Relaxed point defects in CaO2Li2 (P-3m1)

Each is one defect in a periodic cell, named by the atoms that it adds and removes. Nearby atoms may have rearranged, and its site needn't be the most stable one. Unless it was free, the lattice is the bulk crystal's, which may come from another functional.

Li in place of one O atom (Ca18Li37O35, charge -3), loosely relaxed in r2SCAN:
90
Lattice="9.9891 0 0 4.9945 8.6508 0 0 0 10.8514" pbc="T T T"
Ca 3.272 0.03 0.007
Ca 9.986 5.694 0.002
Li 10.405 2.17 1.33
O 3.483 1.892 1.434
O 6.621 1.909 1.41
O 4.973 4.791 1.387
O 8.223 4.916 1.435
O 11.711 4.953 1.433
O 6.708 7.548 1.431
O 9.987 7.686 1.423
O 13.289 7.66 1.406
Li 8.281 0.927 2.13
Li 5.02 0.956 2.079
Li 3.282 3.815 2.059
Li 6.65 3.847 2.059
Li 4.994 6.728 2.053
Li 8.314 6.721 2.064
Li 11.66 6.751 2.076
Li 1.929 0.765 2.199
Li 9.951 4.182 2.2
Li 6.669 1.94 3.339
Li 3.326 1.972 3.349
Li 4.978 4.798 3.32
Li 11.7 4.776 3.346
Li 9.978 7.684 3.333
Li 13.337 7.682 3.338
Li 8.235 4.816 3.367
Li 6.626 7.609 3.366
Li 10.022 1.949 3.5
O 6.63 3.85 4.033
O 3.376 3.873 4.048
O 4.985 6.705 4.03
O 8.286 0.941 4.107
O 5.008 0.957 4.053
O 8.318 6.725 4.056
O 11.658 6.743 4.051
O 1.726 0.893 4.166
O 9.958 3.929 4.168
Ca 6.657 0.002 5.437
Ca 1.669 2.884 5.402
Ca 4.991 2.882 5.42
Ca 8.317 2.886 5.424
Ca 3.331 5.768 5.42
Ca 6.645 5.763 5.431
Ca 9.985 5.785 5.437
Ca 4.995 8.644 5.42
Ca 8.334 8.642 5.441
O 3.343 1.933 6.793
O 6.641 1.929 6.807
O 9.979 1.919 6.803
O 4.989 4.805 6.787
O 8.292 4.819 6.799
O 11.67 4.815 6.79
O 6.652 7.66 6.802
O 13.314 7.672 6.807
O 9.988 7.69 6.85
Li 1.642 0.97 7.472
Li 4.991 0.956 7.518
Li 8.338 0.971 7.499
Li 3.335 3.849 7.484
Li 6.648 3.847 7.495
Li 9.986 3.83 7.466
Li 4.988 6.723 7.495
Li 8.322 6.725 7.514
Li 11.645 6.727 7.516
Li 3.314 1.912 8.745
Li 4.991 4.803 8.745
Li 8.327 4.814 8.738
Li 11.639 4.8 8.744
Li 6.674 7.688 8.738
Li 6.65 1.909 8.757
Li 9.971 7.678 8.807
Li 13.296 7.689 8.756
Li 9.991 1.935 8.898
O 1.743 0.904 9.313
O 9.978 3.948 9.304
O 8.234 0.911 9.364
O 4.99 0.963 9.428
O 3.368 3.869 9.365
O 6.627 3.871 9.375
O 4.998 6.689 9.376
O 8.311 6.722 9.432
O 11.653 6.725 9.426
Ca 1.724 2.917 10.831
Ca 4.969 2.877 10.831
Ca 8.238 2.93 10.831
Ca 6.649 5.762 10.826
Ca 13.302 5.751 10.833
Ca 4.995 8.558 10.818
Ca 11.643 8.645 10.849

Li in place of one O atom (Ca18Li37O35, charge +2, atomic moments summing to 0.3 μB), loosely relaxed in r2SCAN:
90
Lattice="9.9891 0 0 4.9945 8.6508 0 0 0 10.8514" pbc="T T T"
O 3.345 1.95 1.374
O 6.65 1.95 1.375
O 4.996 4.817 1.369
O 8.332 4.843 1.372
O 11.651 4.842 1.371
O 9.991 7.71 1.363
O 6.591 7.754 1.434
O 13.39 7.755 1.436
Li 4.998 0.969 2.046
Li 3.331 3.883 2.047
Li 6.665 3.882 2.047
Li 4.995 6.596 2.028
Li 8.392 6.729 2.045
Li 11.594 6.729 2.045
Li 2.011 0.866 2.125
Li 7.986 0.869 2.126
Li 9.991 4.202 2.125
Li 5 8.585 2.869
Li 3.415 2.032 3.342
Li 6.577 2.032 3.343
Li 4.997 4.784 3.345
Li 9.991 7.717 3.336
Li 9.991 2.101 3.403
Li 8.264 4.832 3.359
Li 11.717 4.831 3.359
Li 6.777 7.546 3.363
Li 13.204 7.552 3.366
O 1.564 0.933 3.945
O 8.43 0.933 3.947
O 4.997 1 4.004
O 3.344 3.876 4.016
O 6.651 3.876 4.016
O 9.992 3.886 4.002
O 8.34 6.736 4.006
O 11.643 6.736 4.006
O 4.998 6.834 3.959
Ca 3.327 0.027 5.404
Ca 6.667 0.027 5.406
Ca 4.997 2.912 5.449
Ca 8.325 2.909 5.427
Ca 11.659 2.91 5.428
Ca 6.657 5.787 5.441
Ca 9.991 5.788 5.41
Ca 13.324 5.786 5.439
Ca 9.992 0.025 5.525
O 3.322 1.941 6.795
O 6.672 1.942 6.795
O 9.992 1.957 6.81
O 4.997 4.838 6.81
O 8.322 4.826 6.799
O 11.66 4.827 6.799
O 6.671 7.712 6.81
O 9.992 7.723 6.782
O 13.313 7.712 6.809
Li 1.684 1 7.514
Li 4.997 0.969 7.471
Li 8.312 1.002 7.514
Li 3.326 3.873 7.496
Li 6.67 3.871 7.497
Li 9.991 3.872 7.495
Li 4.996 6.733 7.517
Li 8.344 6.759 7.474
Li 11.642 6.758 7.474
Li 3.362 1.948 8.73
Li 6.633 1.947 8.731
Li 9.992 1.962 8.749
Li 4.999 4.82 8.749
Li 8.315 4.849 8.727
Li 11.666 4.848 8.726
Li 6.687 7.695 8.725
Li 9.992 7.723 8.722
Li 13.294 7.698 8.725
O 4.997 0.984 9.423
O 3.337 3.878 9.439
O 6.657 3.878 9.44
O 4.997 6.741 9.445
O 8.32 6.759 9.428
O 11.663 6.76 9.428
O 1.665 0.995 9.459
O 8.33 0.995 9.459
O 9.992 3.857 9.455
Ca 4.998 8.613 10.731
Ca 3.348 0.022 10.79
Ca 6.648 0.024 10.792
Ca 1.734 2.949 10.772
Ca 4.999 2.908 10.824
Ca 8.261 2.951 10.773
Ca 6.668 5.792 10.82
Ca 9.992 5.804 10.769
Ca 13.317 5.792 10.818

Li in place of one O atom (Ca18Li37O35, charge -2, atomic moments summing to 0.5 μB), relaxed in r2SCAN:
90
Lattice="9.9891 0 0 4.9945 8.6508 0 0 0 10.8514" pbc="T T T"
Ca 6.686 0.017 0.006
O 3.458 1.898 1.387
O 6.565 1.927 1.411
Li 10.144 2.02 1.392
O 4.994 4.805 1.376
O 8.269 4.907 1.411
O 11.698 4.931 1.387
O 6.717 7.593 1.412
O 13.275 7.606 1.411
O 9.991 7.691 1.401
Li 4.999 0.964 2.073
Li 3.288 3.821 2.057
Li 6.672 3.842 2.064
Li 4.997 6.744 2.063
Li 8.322 6.728 2.069
Li 11.657 6.731 2.072
Li 1.89 0.797 2.195
Li 8.164 0.867 2.152
Li 9.961 4.13 2.197
Li 3.319 1.979 3.335
Li 6.646 1.955 3.348
Li 4.985 4.801 3.318
Li 11.7 4.77 3.335
Li 9.986 7.689 3.33
Li 13.337 7.66 3.349
Li 8.252 4.813 3.37
Li 6.631 7.624 3.37
Li 9.988 1.925 3.545
O 4.995 0.959 4.044
O 3.369 3.868 4.037
O 6.634 3.858 4.037
O 4.992 6.702 4.036
O 8.321 6.727 4.047
O 11.651 6.731 4.044
O 8.271 0.931 4.134
O 1.715 0.888 4.162
O 9.951 3.927 4.165
Ca 1.67 2.886 5.406
Ca 4.99 2.884 5.421
Ca 8.312 2.892 5.435
Ca 3.329 5.765 5.421
Ca 6.652 5.765 5.434
Ca 9.987 5.782 5.439
Ca 4.996 8.636 5.434
Ca 8.334 8.644 5.44
Ca 11.645 8.647 5.432
O 3.348 1.936 6.799
O 6.64 1.932 6.807
O 9.99 1.924 6.802
O 4.993 4.806 6.797
O 8.297 4.819 6.813
O 11.675 4.817 6.798
O 6.657 7.662 6.814
O 9.991 7.692 6.847
O 13.316 7.669 6.807
Li 1.66 0.972 7.474
Li 5.003 0.959 7.507
Li 8.34 0.97 7.481
Li 6.649 3.849 7.502
Li 9.996 3.838 7.472
Li 3.337 3.85 7.49
Li 4.992 6.719 7.503
Li 8.324 6.728 7.516
Li 11.654 6.737 7.507
Li 3.341 1.903 8.736
Li 6.659 1.903 8.743
Li 8.34 4.814 8.744
Li 11.643 4.826 8.736
Li 6.677 7.7 8.744
Li 13.299 7.698 8.743
Li 10.005 1.936 8.847
Li 4.995 4.806 8.75
Li 9.993 7.692 8.789
O 1.752 0.924 9.338
O 10 3.941 9.336
O 8.263 0.926 9.351
O 5.005 0.962 9.431
O 3.37 3.869 9.392
O 6.633 3.86 9.4
O 4.995 6.698 9.4
O 8.326 6.73 9.439
O 11.659 6.738 9.431
Ca 3.312 0.016 10.843
Ca 1.754 2.935 10.801
Ca 4.996 2.881 10.834
Ca 8.269 2.913 10.812
Ca 9.994 5.743 10.842
Ca 6.661 5.769 10.834
Ca 13.317 5.771 10.834
Ca 4.992 8.592 10.809

Li in place of one Ca atom (Ca17Li37O36, charge -1), relaxed in r2SCAN:
90
Lattice="9.9891 0 0 4.9945 8.6508 0 0 0 10.8514" pbc="T T T"
Ca 6.71 0 -0.001
Ca 1.644 2.841 0.002
Ca 8.348 2.84 0
Ca 3.358 5.811 0.001
Ca 6.637 5.811 -0.001
Ca 9.992 5.766 0.003
Ca 8.277 8.649 0
O 3.332 1.92 1.383
O 6.663 1.921 1.384
O 9.991 1.932 1.408
O 4.997 4.805 1.384
O 8.328 4.805 1.397
O 11.656 4.805 1.397
O 6.674 7.682 1.412
O 9.99 7.687 1.397
O 13.304 7.679 1.413
Li 1.569 0.902 2.018
Li 8.428 0.899 2.017
Li 4.996 6.848 2.016
Li 4.999 0.954 2.065
Li 3.327 3.847 2.066
Li 6.668 3.848 2.066
Li 9.993 3.836 2.072
Li 8.32 6.731 2.073
Li 11.663 6.732 2.074
Li 3.289 1.896 3.305
Li 6.705 1.895 3.305
Li 9.991 1.93 3.337
Li 8.334 4.808 3.337
Li 11.648 4.808 3.337
Li 4.997 4.856 3.305
Li 6.67 7.681 3.339
Li 9.991 7.679 3.338
Li 13.31 7.682 3.34
O 4.996 0.95 4.023
O 1.662 0.956 4.03
O 8.333 0.957 4.03
O 3.324 3.849 4.024
O 6.671 3.849 4.024
O 9.991 3.849 4.041
O 4.997 6.734 4.032
O 8.331 6.724 4.042
O 11.652 6.723 4.043
Ca 0.001 0.001 5.424
Ca 6.662 0.001 5.426
Ca 1.667 2.879 5.425
Ca 4.999 2.878 5.393
Ca 8.326 2.878 5.425
Ca 3.332 5.768 5.427
Ca 6.663 5.767 5.424
Ca 8.328 8.65 5.425
Ca 9.991 5.769 5.456
O 3.337 1.924 6.809
O 6.658 1.924 6.81
O 9.991 1.914 6.819
O 4.997 4.799 6.807
O 8.318 4.799 6.826
O 11.664 4.799 6.826
O 6.655 7.691 6.821
O 9.991 7.697 6.828
O 13.328 7.692 6.82
Li 1.674 0.964 7.512
Li 4.997 0.97 7.512
Li 8.32 0.965 7.514
Li 3.341 3.839 7.512
Li 6.653 3.839 7.513
Li 9.992 3.795 7.545
Li 4.998 6.718 7.511
Li 8.285 6.752 7.546
Li 11.7 6.752 7.546
Li 9.991 1.807 8.833
Li 3.323 1.916 8.777
Li 6.669 1.915 8.778
Li 4.996 4.813 8.776
Li 8.318 4.799 8.784
Li 11.663 4.799 8.784
Li 6.561 7.746 8.836
Li 9.991 7.696 8.785
Li 13.422 7.747 8.835
O 1.678 0.968 9.441
O 8.316 0.968 9.443
O 4.996 6.711 9.438
O 4.996 0.961 9.453
O 3.333 3.843 9.453
O 6.661 3.843 9.453
O 9.992 3.842 9.466
O 8.327 6.727 9.467
O 11.658 6.726 9.467
Li 0.009 0.011 10.849
Ca 4.999 2.879 10.847

Ca in place of one O atom (Ca19Li36O35, charge +2), loosely relaxed in r2SCAN:
90
Lattice="9.9891 0 0 4.9945 8.6508 0 0 0 10.8514" pbc="T T T"
Ca 1.671 2.889 0.008
O 3.414 1.959 1.38
O 6.581 1.971 1.375
O 4.982 4.786 1.366
O 8.323 4.871 1.37
O 11.662 4.869 1.369
O 6.66 7.712 1.432
O 9.997 7.719 1.36
O 13.354 7.723 1.443
Li 5.008 0.985 2.039
Li 3.322 3.895 2.042
Li 6.668 3.884 2.042
Li 4.844 6.453 2.024
Li 8.467 6.712 2.014
Li 11.572 6.719 2.024
Li 7.878 0.961 2.105
Li 9.993 4.173 2.075
Li 2.286 0.813 2.194
Ca 10.053 0.117 2.655
Li 9.94 2.332 3.338
Li 6.788 7.2 3.298
Li 9.998 7.728 3.343
Li 3.464 2.101 3.372
Li 6.529 2.063 3.368
Li 5.002 4.725 3.372
Li 8.292 4.828 3.363
Li 11.693 4.843 3.358
Li 13.118 7.516 3.393
O 1.639 1.004 4.006
O 4.991 1.013 4.014
O 8.37 0.964 3.983
O 3.349 3.896 4.03
O 6.648 3.885 4.031
O 9.985 3.969 4.043
O 8.358 6.715 4.014
O 11.617 6.74 4.022
O 4.987 6.774 3.959
Ca 3.325 0.025 5.391
Ca 6.642 0.037 5.429
Ca 8.316 2.923 5.443
Ca 11.657 2.928 5.431
Ca 9.989 5.806 5.431
Ca 4.991 2.912 5.486
Ca 6.663 5.76 5.491
Ca 13.311 5.775 5.453
Ca 9.993 0.031 5.581
O 3.32 1.948 6.804
O 6.664 1.952 6.807
O 9.987 1.964 6.81
O 4.99 4.834 6.824
O 8.319 4.827 6.819
O 11.658 4.832 6.815
O 6.667 7.703 6.804
O 9.984 7.728 6.798
O 13.31 7.709 6.798
Li 1.708 1.008 7.509
Li 4.977 0.973 7.488
Li 8.294 1.019 7.511
Li 3.314 3.876 7.51
Li 6.672 3.862 7.521
Li 9.986 3.893 7.493
Li 4.981 6.712 7.52
Li 11.63 6.735 7.483
Li 8.358 6.753 7.487
Li 3.342 1.968 8.743
Li 6.633 1.95 8.744
Li 9.998 2.003 8.732
Li 8.312 4.827 8.745
Li 11.652 4.803 8.744
Li 6.704 7.677 8.703
Li 10 7.727 8.724
Li 13.26 7.698 8.701
Li 4.998 4.803 8.756
O 1.679 0.983 9.417
O 4.997 0.983 9.42
O 8.308 0.984 9.415
O 3.316 3.862 9.443
O 6.66 3.873 9.443
O 9.993 3.861 9.441
O 4.989 6.726 9.422
O 8.32 6.755 9.425
O 11.655 6.762 9.421
Ca 9.988 0.009 10.608
Ca 3.35 0.025 10.763
Ca 6.648 0.03 10.784
Ca 4.996 2.91 10.816
Ca 8.313 2.917 10.827
Ca 6.665 5.787 10.821
Ca 9.992 5.79 10.759
Ca 13.298 5.778 10.779

Ca in place of one O atom (Ca19Li36O35, charge +4), loosely relaxed in r2SCAN:
90
Lattice="9.9891 0 0 4.9945 8.6508 0 0 0 10.8514" pbc="T T T"
O 4.995 4.785 1.338
O 3.327 1.929 1.383
O 6.666 1.935 1.379
O 8.345 4.835 1.363
O 11.638 4.835 1.36
O 6.6 7.714 1.409
O 9.991 7.741 1.351
O 13.387 7.726 1.411
Li 4.979 6.485 1.873
Li 5 1.043 2.037
Li 3.32 3.908 2.031
Li 6.675 3.908 2.03
Li 8.533 6.685 2.001
Li 11.46 6.688 2.004
Li 9.993 4.387 2.159
Li 7.483 0.549 2.349
Li 2.542 0.521 2.365
Ca 10.011 0.097 2.712
Li 6.748 6.932 3.18
Li 13.227 7.006 3.211
Li 9.992 7.765 3.346
Li 3.375 2.168 3.361
Li 6.605 2.167 3.36
Li 4.993 4.753 3.358
Li 8.272 4.817 3.393
Li 11.715 4.822 3.392
Li 9.989 2.286 3.653
O 1.591 1.125 3.948
O 8.414 1.114 3.944
O 4.996 6.787 3.891
O 4.995 1.04 3.965
O 3.346 3.952 4.02
O 6.648 3.953 4.017
O 9.992 3.996 4.005
O 8.35 6.755 3.964
O 11.626 6.754 3.969
Ca 3.317 0.051 5.369
Ca 6.674 0.054 5.372
Ca 9.989 5.832 5.408
Ca 4.996 2.934 5.453
Ca 8.291 2.981 5.487
Ca 11.688 2.983 5.488
Ca 6.665 5.79 5.507
Ca 13.315 5.791 5.505
Ca 9.988 0.059 5.607
O 3.327 1.963 6.789
O 6.664 1.963 6.788
O 9.99 1.993 6.799
O 4.996 4.85 6.823
O 8.326 4.867 6.818
O 11.654 4.867 6.817
O 6.668 7.74 6.79
O 13.313 7.739 6.789
O 9.991 7.757 6.754
Li 4.995 0.974 7.436
Li 1.71 1.031 7.512
Li 8.282 1.03 7.512
Li 3.339 3.879 7.504
Li 6.652 3.879 7.506
Li 9.991 3.912 7.5
Li 4.997 6.723 7.515
Li 8.379 6.78 7.458
Li 11.604 6.779 7.458
Li 3.395 1.961 8.705
Li 6.597 1.961 8.705
Li 9.99 2.001 8.72
Li 4.994 4.8 8.747
Li 8.306 4.853 8.709
Li 11.674 4.853 8.708
Li 6.734 7.677 8.668
Li 13.247 7.677 8.667
Li 9.99 7.754 8.692
O 1.645 1 9.449
O 4.997 0.993 9.405
O 8.346 1 9.449
O 3.332 3.864 9.432
O 6.659 3.863 9.435
O 4.996 6.71 9.408
O 8.321 6.765 9.407
O 11.661 6.765 9.407
O 9.991 3.829 9.477
Ca 4.998 8.569 10.552
Ca 3.343 0.041 10.741
Ca 6.646 0.038 10.741
Ca 9.991 5.789 10.7
Ca 1.764 2.937 10.756
Ca 4.991 2.892 10.827
Ca 8.238 2.939 10.756
Ca 6.69 5.771 10.77
Ca 13.29 5.766 10.767

Ca in place of one O atom (Ca19Li36O35, charge +3, atomic moments summing to 0.3 μB), loosely relaxed in r2SCAN:
90
Lattice="9.9891 0 0 4.9945 8.6508 0 0 0 10.8514" pbc="T T T"
Ca 1.709 2.89 0.003
O 3.379 1.921 1.407
O 6.646 1.993 1.375
O 4.969 4.814 1.411
O 8.328 4.854 1.391
O 11.684 4.876 1.38
O 6.817 7.678 1.375
O 10.005 7.758 1.373
O 13.361 7.781 1.456
Li 5.05 1.055 2.045
Li 3.31 3.856 2.032
Li 6.694 3.855 2.03
Li 8.547 6.71 1.998
Li 11.564 6.756 2.031
Li 7.966 0.97 2.092
Li 10.011 4.258 2.112
Li 4.198 6.251 2.262
Li 2.797 0.336 2.469
Ca 5.302 8.603 2.661
Li 6.649 6.44 2.918
Li 10.027 7.76 3.349
Li 3.286 2.149 3.366
Li 6.572 2.058 3.376
Li 5.007 4.616 3.382
Li 8.329 4.787 3.382
Li 11.709 4.862 3.378
Li 13.048 7.777 3.443
Li 10.033 2.247 3.459
O 8.44 0.989 3.942
O 4.962 6.744 3.939
O 8.289 6.733 3.94
O 4.957 1.015 3.99
O 1.656 1.111 4.011
O 3.334 3.93 4.018
O 6.663 3.918 4.005
O 9.996 3.964 4.013
O 11.626 6.784 4.007
Ca 3.291 0.029 5.377
Ca 8.313 2.951 5.448
Ca 9.973 5.829 5.407
Ca 13.307 5.811 5.44
Ca 6.615 0.063 5.469
Ca 4.972 2.921 5.475
Ca 11.66 2.974 5.484
Ca 6.651 5.809 5.487
Ca 9.986 0.064 5.585
O 3.317 1.963 6.81
O 6.659 1.976 6.793
O 9.977 1.989 6.814
O 4.981 4.85 6.816
O 8.316 4.854 6.805
O 11.642 4.87 6.821
O 6.655 7.732 6.808
O 9.966 7.745 6.782
O 13.301 7.745 6.79
Li 1.706 1.012 7.519
Li 4.943 0.991 7.48
Li 8.306 1.058 7.518
Li 3.325 3.911 7.514
Li 6.662 3.88 7.496
Li 9.961 3.921 7.504
Li 4.964 6.735 7.512
Li 11.616 6.737 7.479
Li 8.362 6.779 7.475
Li 3.344 1.992 8.736
Li 6.605 1.963 8.725
Li 10.016 2.013 8.735
Li 5.018 4.815 8.743
Li 11.638 4.807 8.738
Li 8.282 4.878 8.729
Li 6.706 7.667 8.697
Li 9.998 7.748 8.712
Li 13.237 7.733 8.682
O 1.653 1.006 9.439
O 5.001 1.01 9.414
O 8.328 1.002 9.44
O 6.651 3.889 9.438
O 4.989 6.737 9.412
O 8.319 6.759 9.413
O 11.653 6.782 9.422
O 3.312 3.867 9.457
O 10.001 3.862 9.47
Ca 4.994 8.621 10.604
Ca 3.347 0.049 10.743
Ca 9.992 5.81 10.739
Ca 13.3 5.79 10.728
Ca 6.644 0.053 10.784
Ca 4.995 2.916 10.83
Ca 8.277 2.956 10.759
Ca 6.643 5.803 10.837

Ca in place of one O atom (Ca19Li36O35, charge +1, atomic moments summing to 0.5 μB), loosely relaxed in r2SCAN:
90
Lattice="9.9891 0 0 4.9945 8.6508 0 0 0 10.8514" pbc="T T T"
Ca 1.692 2.857 0.041
O 3.475 1.987 1.416
O 6.557 1.968 1.383
O 4.982 4.787 1.37
O 8.325 4.865 1.368
O 11.662 4.869 1.379
O 9.993 7.719 1.367
O 13.344 7.69 1.449
O 6.682 7.576 1.467
Li 5.011 0.992 2.039
Li 3.336 3.897 2.042
Li 6.667 3.882 2.039
Li 4.881 6.472 2.026
Li 8.437 6.706 2.011
Li 11.598 6.726 2.029
Li 7.865 0.964 2.126
Li 9.987 4.147 2.067
Li 2.302 0.834 2.176
Ca 10.093 0.199 2.523
Li 9.889 2.336 3.332
Li 6.759 7.188 3.302
Li 9.999 7.721 3.333
Li 3.465 2.108 3.375
Li 6.526 2.068 3.369
Li 5.001 4.739 3.372
Li 8.296 4.826 3.358
Li 11.688 4.846 3.352
Li 13.171 7.541 3.396
O 1.642 1.016 4.009
O 4.993 1.01 4.025
O 8.364 0.952 4.006
O 3.352 3.904 4.04
O 6.642 3.887 4.037
O 8.357 6.713 4.025
O 11.63 6.748 4.026
O 4.987 6.778 3.963
O 9.981 3.971 4.054
Ca 3.316 0.02 5.379
Ca 6.643 0.032 5.429
Ca 8.309 2.922 5.446
Ca 11.653 2.93 5.425
Ca 9.991 5.811 5.43
Ca 9.991 0.025 5.528
Ca 4.99 2.912 5.492
Ca 6.664 5.764 5.495
Ca 13.311 5.784 5.455
O 3.321 1.949 6.789
O 6.661 1.952 6.805
O 9.983 1.964 6.789
O 4.991 4.835 6.821
O 8.316 4.826 6.821
O 11.658 4.833 6.818
O 6.663 7.702 6.79
O 9.981 7.73 6.803
O 13.314 7.711 6.8
Li 1.695 0.998 7.475
Li 4.969 0.969 7.493
Li 8.307 1.007 7.502
Li 3.315 3.876 7.512
Li 6.668 3.86 7.523
Li 9.985 3.895 7.495
Li 4.98 6.728 7.517
Li 11.634 6.737 7.5
Li 8.352 6.758 7.492
Li 6.639 1.943 8.744
Li 3.321 1.96 8.739
Li 10.006 2 8.721
Li 6.691 7.69 8.704
Li 9.985 7.728 8.742
Li 13.282 7.707 8.72
Li 4.996 4.813 8.758
Li 8.313 4.825 8.754
Li 11.651 4.785 8.762
O 1.681 0.978 9.352
O 4.989 0.971 9.424
O 8.308 0.987 9.399
O 3.32 3.862 9.434
O 6.657 3.867 9.43
O 9.989 3.857 9.438
O 4.99 6.732 9.418
O 8.322 6.757 9.425
O 11.655 6.762 9.43
Ca 10.01 0.041 10.649
Ca 3.296 0.042 10.778
Ca 6.652 0.035 10.789
Ca 4.989 2.911 10.817
Ca 8.286 2.921 10.832
Ca 6.66 5.778 10.822
Ca 9.993 5.785 10.768
Ca 13.303 5.77 10.787

Ca in place of one O atom (Ca19Li36O35, charge -1, atomic moments summing to 0.4 μB), relaxed in r2SCAN:
90
Lattice="9.9891 0 0 4.9945 8.6508 0 0 0 10.8514" pbc="T T T"
Ca 8.316 2.871 0.023
Ca 1.678 2.835 0.066
O 3.503 1.973 1.394
O 6.528 1.963 1.393
O 5.01 4.811 1.375
O 8.33 4.859 1.387
O 11.687 4.918 1.375
O 9.992 7.711 1.369
O 6.682 7.606 1.472
O 13.359 7.649 1.459
Li 5.015 0.977 2.021
Li 3.331 3.871 2.041
Li 6.655 3.891 2.03
Li 5.07 6.583 2.029
Li 8.386 6.727 2.018
Li 11.603 6.751 2.018
Li 7.713 0.747 2.131
Li 2.332 0.804 2.13
Li 10.091 4.133 2.09
Ca 10.093 0.522 2.514
Li 9.058 2.612 3.154
Li 4.997 4.78 3.342
Li 11.703 4.863 3.336
Li 13.275 7.382 3.327
Li 9.99 7.717 3.331
Li 3.479 2.043 3.363
Li 6.515 2.055 3.363
Li 8.285 4.927 3.355
Li 6.812 7.519 3.409
O 1.837 0.78 4.011
O 5.015 1.007 4.023
O 8.263 1.049 3.97
O 3.362 3.894 4.012
O 6.665 3.884 4.008
O 8.371 6.735 4.031
O 11.659 6.734 4.016
O 5.005 6.785 3.979
O 9.866 4.038 4.056
Ca 11.569 2.833 5.21
Ca 3.382 0.001 5.446
Ca 6.681 0.026 5.378
Ca 6.674 5.778 5.442
Ca 9.999 5.804 5.444
Ca 0.015 0.024 5.465
Ca 4.986 2.907 5.466
Ca 8.311 2.931 5.515
Ca 3.328 5.753 5.459
O 3.323 1.946 6.768
O 6.65 1.939 6.807
O 9.995 1.943 6.781
O 5 4.821 6.806
O 8.317 4.832 6.844
O 11.658 4.798 6.793
O 6.67 7.679 6.793
O 10.024 7.711 6.833
O 13.323 7.687 6.782
Li 1.688 1.025 7.438
Li 5.021 0.973 7.494
Li 8.314 0.962 7.471
Li 3.266 3.818 7.462
Li 6.646 3.89 7.518
Li 10.055 3.867 7.482
Li 5.014 6.73 7.484
Li 8.348 6.724 7.51
Li 11.646 6.741 7.493
Li 3.324 1.946 8.726
Li 6.677 1.955 8.738
Li 10.005 1.97 8.74
Li 4.961 4.809 8.741
Li 6.69 7.718 8.699
Li 13.311 7.682 8.708
Li 8.348 4.776 8.764
Li 11.675 4.788 8.769
Li 9.998 7.72 8.751
O 1.702 0.966 9.312
O 8.305 0.965 9.34
O 5.006 0.981 9.409
O 3.337 3.864 9.411
O 6.662 3.868 9.414
O 10.009 3.87 9.417
O 5.003 6.715 9.387
O 8.338 6.751 9.428
O 11.675 6.753 9.422
Ca 0.01 0.011 10.666
Ca 3.299 0.038 10.769
Ca 6.684 0.04 10.767
Ca 5.005 2.909 10.802
Ca 3.341 5.782 10.827
Ca 6.679 5.778 10.802
Ca 10.004 5.777 10.784

Ca in place of one Li atom (Ca19Li35O36, charge +1), loosely relaxed in r2SCAN:
90
Lattice="9.9891 0 0 4.9945 8.6508 0 0 0 10.8514" pbc="T T T"
Ca 4.994 2.883 0.007
Ca 3.33 5.767 0.007
Ca 6.659 5.767 0.006
O 9.993 1.917 1.151
O 3.345 1.913 1.396
O 6.642 1.912 1.398
O 4.995 4.805 1.406
O 8.324 4.824 1.398
O 11.654 4.824 1.398
O 6.675 7.679 1.397
O 9.988 7.689 1.375
O 13.3 7.678 1.397
Li 1.947 0.797 2.03
Li 8.033 0.79 2.037
Li 9.99 4.189 2.041
Li 4.993 0.941 2.063
Li 3.329 3.844 2.079
Li 6.661 3.844 2.08
Li 4.995 6.73 2.079
Li 8.342 6.739 2.063
Li 11.635 6.738 2.063
Ca 9.985 1.923 3.25
Li 4.993 4.805 3.347
Li 9.988 7.69 3.337
Li 3.389 1.942 3.369
Li 6.594 1.943 3.37
Li 11.707 4.849 3.371
Li 8.271 4.85 3.371
Li 6.672 7.624 3.37
Li 13.303 7.62 3.37
O 1.762 0.907 4.031
O 8.223 0.903 4.032
O 4.992 0.965 4.036
O 3.323 3.842 4.042
O 6.667 3.841 4.042
O 9.991 3.96 4.033
O 4.994 6.736 4.041
O 8.321 6.727 4.037
O 11.656 6.725 4.037
Ca 4.992 2.884 5.442
Ca 3.331 5.767 5.444
Ca 6.655 5.769 5.443
Ca 9.989 5.791 5.44
Ca 8.341 8.64 5.44
Ca 11.633 8.638 5.44
Ca 1.728 2.918 5.527
Ca 8.261 2.918 5.528
Ca 4.993 8.578 5.527
O 3.339 1.929 6.832
O 6.648 1.928 6.831
O 9.988 1.923 6.769
O 4.994 4.805 6.832
O 8.312 4.81 6.83
O 11.664 4.811 6.831
O 6.658 7.678 6.831
O 9.988 7.689 6.832
O 13.318 7.678 6.831
Li 1.697 0.943 7.519
Li 8.292 0.942 7.52
Li 4.994 0.968 7.516
Li 3.369 3.867 7.538
Li 6.619 3.867 7.538
Li 9.989 3.883 7.519
Li 4.995 6.683 7.538
Li 8.319 6.724 7.515
Li 11.657 6.724 7.515
Li 9.988 1.922 8.748
Li 9.988 7.689 8.739
Li 3.341 1.936 8.765
Li 6.646 1.936 8.765
Li 4.993 4.805 8.8
Li 8.305 4.807 8.764
Li 11.672 4.808 8.764
Li 6.653 7.671 8.764
Li 13.322 7.67 8.764
O 1.678 0.953 9.426
O 4.994 0.965 9.443
O 8.31 0.953 9.427
O 9.989 3.859 9.427
O 8.32 6.725 9.442
O 11.657 6.725 9.442
O 3.342 3.852 9.455
O 6.648 3.851 9.457
O 4.994 6.713 9.455
Ca 1.672 2.888 10.81
Ca 8.317 2.886 10.812
Ca 9.989 5.784 10.786
Ca 4.993 8.639 10.808
Ca 8.338 8.641 10.788
Ca 11.638 8.641 10.788
